Relaxed structures from a DFT study of these cases:
- cleavage on the (0001) plane of Pd2Al3 (P-3m1); D513 structure
- the (0001) surface of Pd2Al3 (P-3m1); D513 structure, cut between atomic planes 1.50 Å apart, with Al outermost on both sides

They can include metastable forms, forms that only their symmetry keeps from distorting, and reference structures, such as a clean host or a free molecule. Many lattices were held, and may come from another functional. Learned potentials proposed many of the starting structures, and made any amorphous part.

The crystal (Pd2Al3), relaxed in r2SCAN with the lattice free:
{"group": "P-3m1", "cell": {"a": 4.214, "c": 5.16}, "sites": [["Al", "1a", 0, 0, 0], ["Al", "2d", "1/3", "2/3", 0.6457], ["Pd", "2d", "1/3", "2/3", 0.1572]]}

A slab (9 Al and 6 Pd atoms), relaxed in r2SCAN with the first 3 atoms held:
15
Lattice="4.2141 0 0 2.1071 3.6496 0 0 0 27.2" pbc="T T F"
Al 2.107 1.217 12.427
Al 4.214 2.433 13.931
Pd 2.107 1.217 14.948
Pd 4.214 2.433 6.415
Al 2.107 1.217 7.207
Al 4.214 2.433 8.808
Pd 2.107 1.217 9.779
Al 0 0 10.597
Pd 4.214 2.433 11.433
Al 0 0 15.742
Pd 4.214 2.433 16.587
Al 2.107 1.217 17.56
Al 4.214 2.433 19.156
Pd 2.107 1.217 20.016
Al 0 0 20.453

A slab (9 Al and 6 Pd atoms), relaxed in r2SCAN with the first 4 atoms held:
15
Lattice="4.2141 0 0 2.1071 3.6496 0 0 0 29.8" pbc="T T F"
Al 0 0 13.238
Pd 4.214 2.433 14.05
Al 2.107 1.217 15.067
Al 4.214 2.433 16.571
Al 4.214 2.433 6.681
Pd 4.214 2.433 9.017
Al 2.107 1.217 9.76
Al 4.214 2.433 11.475
Pd 2.107 1.217 12.382
Pd 2.107 1.217 17.555
Al 0 0 18.504
Pd 4.214 2.433 19.167
Al 2.107 1.217 20.154
Al 0 0 21.747
Pd 2.107 1.217 22.513

A slab (9 Al and 6 Pd atoms), relaxed in r2SCAN with the first 3 atoms held:
15
Lattice="4.2141 0 0 2.1071 3.6496 0 0 0 27.2" pbc="T T F"
Al 2.106 1.217 12.427
Al 4.214 2.433 13.931
Pd 2.106 1.217 14.948
Al 2.106 1.217 7.188
Pd 4.214 0 7.978
Al 4.214 2.433 8.671
Pd 2.106 1.217 9.782
Al 4.214 0 10.682
Pd 4.214 2.433 11.43
Al 4.214 0 15.762
Pd 4.214 2.433 16.585
Al 2.106 1.217 17.568
Al 4.214 2.433 19.15
Pd 2.106 1.217 20.027
Al 4.214 0 20.499

A slab (9 Al and 6 Pd atoms), relaxed in r2SCAN with the first 3 atoms held:
15
Lattice="4.2141 0 0 2.1071 3.6496 0 0 0 27.2" pbc="T T F"
Al 2.107 1.217 12.427
Al 4.214 2.433 13.931
Pd 2.107 1.217 14.948
Pd 4.214 2.433 6.511
Al 0 0 7.308
Al 4.214 2.433 8.865
Pd 2.107 1.217 9.811
Al 0 0 10.515
Pd 4.214 2.433 11.444
Al 0 0 15.746
Pd 4.214 2.433 16.591
Al 2.107 1.217 17.568
Al 4.214 2.433 19.155
Pd 2.107 1.217 20.025
Al 0 0 20.478

A slab (9 Al and 6 Pd atoms), relaxed in r2SCAN with the first 5 atoms held:
15
Lattice="4.2141 0 0 2.1071 3.6496 0 0 0 26.5" pbc="T T F"
Al 4.215 2.433 11.411
Pd 2.107 1.216 12.428
Al 0 0 13.239
Pd 4.215 2.433 14.05
Al 2.107 1.216 15.067
Al 4.215 2.433 6.348
Pd 2.107 1.216 7.216
Al 0 0 7.98
Pd 4.215 2.433 8.926
Al 2.107 1.216 9.871
Al 4.215 2.433 16.608
Pd 2.107 1.216 17.552
Al 0 0 18.498
Pd 4.215 2.433 19.262
Al 2.107 1.216 20.13

The crystal (Pd2Al3), relaxed in PBEsol with the lattice free:
{"group": "P-3m1", "cell": {"a": 4.207, "c": 5.151}, "sites": [["Al", "1a", 0, 0, 0], ["Al", "2d", "1/3", "2/3", 0.6452], ["Pd", "2d", "1/3", "2/3", 0.1558]]}

The crystal (Pd2Al3), relaxed in RPBE with the lattice free:
{"group": "P-3m1", "cell": {"a": 4.275, "c": 5.236}, "sites": [["Al", "1a", 0, 0, 0], ["Al", "2d", "1/3", "2/3", 0.6453], ["Pd", "2d", "1/3", "2/3", 0.1578]]}
